Relaxed surfaces of TiTe5 (Cmcm)

Miller indices refer to the conventional cell with roughly a = 3.9 Å, b = 15.4 Å, c = 13.7 Å. A slab's termination, or an adsorbate's site, needn't be the most stable one. Unless it was free, the lattice is the bulk crystal's, which may come from another functional.

A (010) slab (10 Te and 2 Ti atoms), relaxed in RPBE:
12
Lattice="3.914 0 0 0 13.63 0 0 0 19.7035" pbc="T T F"
Te 0 8.853 7.271
Te 0 11.592 7.271
Te 1.957 3.407 8.621
Ti 1.957 10.222 8.899
Te 0 0.942 9.27
Te 0 5.873 9.27
Te 1.957 7.757 10.434
Te 1.957 12.688 10.434
Ti 0 3.407 10.804
Te 0 10.222 11.082
Te 1.957 2.038 12.432
Te 1.957 4.777 12.432

A (010) slab with N added as an adsorbate (1 N, 20 Te and 4 Ti atoms), relaxed in RPBE with the first 12 atoms held:
25
Lattice="7.8281 0 0 0 13.63 0 0 0 19.7035" pbc="T T F"
Te 0 8.853 6.021
Te 3.914 8.853 6.021
Te 0 11.592 6.021
Te 3.914 11.592 6.021
Te 1.957 3.407 7.371
Te 5.871 3.407 7.371
Ti 1.957 10.222 7.649
Ti 5.871 10.222 7.649
Te 0 0.942 8.02
Te 3.914 0.942 8.02
Te 0 5.873 8.02
Te 3.914 5.873 8.02
Te 1.94 7.795 9.141
Te 1.94 12.648 9.143
Te 5.866 7.75 9.183
Te 5.866 12.691 9.184
Ti 3.895 3.408 9.652
Ti 0.177 3.412 9.798
Te 3.919 10.22 9.834
Te 7.827 10.22 9.838
Te 2.103 1.813 11.183
Te 2.109 5.016 11.183
Te 5.871 2.042 11.256
Te 5.87 4.77 11.27
N 0.843 3.417 11.715

A (010) slab with N added as an adsorbate (1 N, 20 Te and 4 Ti atoms), relaxed in RPBE with the first 12 atoms held:
25
Lattice="7.8281 0 0 0 13.63 0 0 0 19.7035" pbc="T T F"
Te 0 8.853 6.021
Te 3.914 8.853 6.021
Te 0 11.592 6.021
Te 3.914 11.592 6.021
Te 1.957 3.407 7.371
Te 5.871 3.407 7.371
Ti 1.957 10.222 7.649
Ti 5.871 10.222 7.649
Te 0 0.942 8.02
Te 3.914 0.942 8.02
Te 0 5.873 8.02
Te 3.914 5.873 8.02
N 3.914 10.271 8.538
Te 1.97 12.696 9.194
Te 5.858 12.696 9.194
Te 1.93 7.707 9.284
Te 5.898 7.707 9.284
Ti 0 3.401 9.557
Ti 3.914 3.394 9.554
Te 0 10.27 9.832
Te 3.914 9.746 10.526
Te 1.956 2.019 11.17
Te 5.872 2.019 11.17
Te 1.954 4.774 11.171
Te 5.874 4.774 11.171

A (010) slab with H added as an adsorbate (1 H, 20 Te and 4 Ti atoms), relaxed in RPBE with the first 12 atoms held:
25
Lattice="7.8281 0 0 0 13.63 0 0 0 19.7035" pbc="T T F"
Te 0 8.853 6.021
Te 3.914 8.853 6.021
Te 0 11.592 6.021
Te 3.914 11.592 6.021
Te 1.957 3.407 7.371
Te 5.871 3.407 7.371
Ti 1.957 10.222 7.649
Ti 5.871 10.222 7.649
Te 0 0.942 8.02
Te 3.914 0.942 8.02
Te 0 5.873 8.02
Te 3.914 5.873 8.02
Te 1.955 7.752 9.201
Te 5.873 7.752 9.201
Te 1.956 12.682 9.192
Te 5.872 12.682 9.192
Ti 0 3.376 9.548
Ti 3.914 3.409 9.512
Te 0 10.233 9.835
Te 3.914 10.222 9.835
H 0 2.212 11.017
Te 1.968 4.793 11.19
Te 5.86 4.793 11.19
Te 2.112 2.051 11.282
Te 5.716 2.051 11.282

A (010) slab with OH added as an adsorbate (1 H, 1 O, 20 Te and 4 Ti atoms), relaxed in RPBE with the first 12 atoms held:
26
Lattice="7.8281 0 0 0 13.63 0 0 0 19.7035" pbc="T T F"
Te 0 8.853 6.021
Te 3.914 8.853 6.021
Te 0 11.592 6.021
Te 3.914 11.592 6.021
Te 1.957 3.407 7.371
Te 5.871 3.407 7.371
Ti 1.957 10.222 7.649
Ti 5.871 10.222 7.649
Te 0 0.942 8.02
Te 3.914 0.942 8.02
Te 0 5.873 8.02
Te 3.914 5.873 8.02
Te 1.952 7.762 9.212
Te 5.876 7.762 9.212
Te 1.965 12.669 9.212
Te 5.864 12.669 9.212
Ti 0 3.386 9.492
Ti 3.914 3.404 9.551
Te 0 10.233 9.84
Te 3.914 10.233 9.842
H 0 1.207 10.748
O 0 2.14 11.029
Te 1.994 4.799 11.1
Te 5.834 4.799 11.1
Te 2.528 2.159 11.902
Te 5.3 2.159 11.902

A (010) slab with OH added as an adsorbate (1 H, 1 O, 20 Te and 4 Ti atoms), relaxed in RPBE with the first 12 atoms held:
26
Lattice="7.8281 0 0 0 13.63 0 0 0 19.7035" pbc="T T F"
Te 0 8.853 6.021
Te 3.914 8.853 6.021
Te 0 11.592 6.021
Te 3.914 11.592 6.021
Te 1.957 3.407 7.371
Te 5.871 3.407 7.371
Ti 1.957 10.222 7.649
Ti 5.871 10.222 7.649
Te 0 0.942 8.02
Te 3.914 0.942 8.02
Te 0 5.873 8.02
Te 3.914 5.873 8.02
Te 1.954 7.743 9.209
Te 5.874 7.743 9.209
Te 1.956 12.685 9.191
Te 5.872 12.685 9.191
Ti 0 3.419 9.532
Ti 3.914 3.38 9.562
Te 0 10.237 9.838
Te 3.914 10.23 9.839
O 0 2.22 11.067
Te 2.017 4.778 11.11
Te 5.811 4.778 11.11
Te 2.563 1.928 11.707
Te 5.266 1.928 11.707
H 0 2.731 11.896

A (010) slab (20 Te and 4 Ti atoms), relaxed in RPBE with the first 12 atoms held:
24
Lattice="7.8281 0 0 0 13.63 0 0 0 19.7035" pbc="T T F"
Te 0 8.853 6.021
Te 3.914 8.853 6.021
Te 0 11.592 6.021
Te 3.914 11.592 6.021
Te 1.957 3.407 7.371
Te 5.871 3.407 7.371
Ti 1.957 10.222 7.649
Ti 5.871 10.222 7.649
Te 0 0.942 8.02
Te 3.914 0.942 8.02
Te 0 5.873 8.02
Te 3.914 5.873 8.02
Te 1.957 7.757 9.183
Te 5.871 7.757 9.183
Te 1.958 12.69 9.188
Te 5.87 12.69 9.188
Ti 3.914 3.41 9.549
Ti 0 3.409 9.551
Te 0 10.226 9.831
Te 3.914 10.221 9.832
Te 1.955 2.036 11.177
Te 5.873 2.036 11.177
Te 1.957 4.775 11.182
Te 5.871 4.775 11.182

A (010) slab with C added as an adsorbate (1 C, 20 Te and 4 Ti atoms), relaxed in RPBE with the first 12 atoms held:
25
Lattice="7.8281 0 0 0 13.63 0 0 0 19.7035" pbc="T T F"
Te 0 8.853 6.021
Te 3.914 8.853 6.021
Te 0 11.592 6.021
Te 3.914 11.592 6.021
Te 1.957 3.407 7.371
Te 5.871 3.407 7.371
Ti 1.957 10.222 7.649
Ti 5.871 10.222 7.649
Te 0 0.942 8.02
Te 3.914 0.942 8.02
Te 0 5.873 8.02
Te 3.914 5.873 8.02
Te 1.96 7.779 9.163
Te 5.871 7.752 9.184
Te 1.949 12.669 9.155
Te 5.859 12.688 9.181
Ti 0.153 3.424 9.602
Ti 3.762 3.365 9.707
Te 0.001 10.224 9.837
Te 3.918 10.229 9.839
C 1.772 2.723 10.703
Te 6.046 2.04 11.24
Te 5.859 4.755 11.229
Te 1.924 4.85 11.242
Te 2.763 1.388 11.925

A (010) slab with O added as an adsorbate (1 O, 20 Te and 4 Ti atoms), relaxed in RPBE with the first 12 atoms held:
25
Lattice="7.8281 0 0 0 13.63 0 0 0 19.7035" pbc="T T F"
Te 0 8.853 6.021
Te 3.914 8.853 6.021
Te 0 11.592 6.021
Te 3.914 11.592 6.021
Te 1.957 3.407 7.371
Te 5.871 3.407 7.371
Ti 1.957 10.222 7.649
Ti 5.871 10.222 7.649
Te 0 0.942 8.02
Te 3.914 0.942 8.02
Te 0 5.873 8.02
Te 3.914 5.873 8.02
Te 1.952 7.748 9.195
Te 5.876 7.748 9.195
Te 1.955 12.697 9.194
Te 5.873 12.697 9.194
Ti 3.914 3.409 9.528
Ti 0 3.321 9.637
Te 0 10.23 9.833
Te 3.914 10.244 9.83
O 0 2.256 10.975
Te 2.04 4.788 11.151
Te 5.788 4.788 11.151
Te 2.503 2.124 11.799
Te 5.325 2.124 11.799
